Relaxed structures: R-3m Sb2Te3(0001) on P-3m1 SrZn2P2(0001)

1 cell of Sb2Te3(0001) on 1 of SrZn2P2(0001), with [2-1-10] along [11-20]; the film is strained by −5.0% and −5.0% in the plane and +5.2% along its normal. The learned potential PET-MAD placed the film on the substrate, for up to three pairs of terminations. DFT then relaxed up to 6 Å on each side of the interface, with the rest of the substrate held and the rest of the film rigid, and the same atoms of each slab alone.

The interface (8 P, 6 Sb, 4 Sr, 9 Te and 8 Zn atoms), relaxed in r2SCAN+rVV10:
35
Lattice="4.0681 0 0 -2.034 3.523 0 0 0 71.68" pbc="T T F"
Zn 2.032 1.176 6.597
P -0.003 2.349 6.944
Sr 4.066 0.001 9.01
P 2.033 1.174 10.945
Zn 0 2.349 11.609
Zn 2.034 1.174 13.452
P 0 2.349 14.119
Sr 0 0 16.07
P 2.034 1.174 18.021
Zn 0 2.349 18.688
Zn 2.034 1.174 20.531
P 0 2.349 21.198
Sr 0 0 23.149
P 2.034 1.174 25.1
Zn 0 2.349 25.767
Zn 2.034 1.174 27.61
P 0.001 2.348 28.273
Sr -2.033 3.522 30.222
P 2.035 1.173 32.24
Zn 0.001 2.347 32.687
Te -0.002 2.354 35.572
Sb -0.003 0.006 37.358
Te 2.026 1.182 39.421
Sb -0.013 2.361 41.491
Te 4.054 0.011 43.28
Te 2.021 1.185 46.464
Sb -0.011 2.361 48.251
Te 4.055 0.01 50.333
Sb 2.021 1.187 52.41
Te -0.014 2.36 54.199
Te 4.055 0.011 57.383
Sb 2.023 1.187 59.17
Te -0.014 2.36 61.243
Sb 4.054 0.013 63.321
Te 2.021 1.184 65.105

The strained slab of R-3m Sb2Te3(0001) alone (6 Sb and 9 Te atoms), relaxed in r2SCAN+rVV10:
15
Lattice="4.0681 0 0 -2.034 3.523 0 0 0 43.2" pbc="T T F"
Te -0.01 2.356 6.826
Sb 4.059 0.008 8.61
Te 2.023 1.181 10.686
Sb -0.008 2.356 12.759
Te 4.059 0.006 14.548
Te 2.025 1.18 17.732
Sb -0.007 2.356 19.519
Te 4.059 0.005 21.601
Sb 2.026 1.181 23.678
Te -0.009 2.355 25.467
Te 4.059 0.006 28.651
Sb 2.027 1.182 30.438
Te -0.01 2.355 32.511
Sb 4.059 0.008 34.59
Te 2.026 1.178 36.374
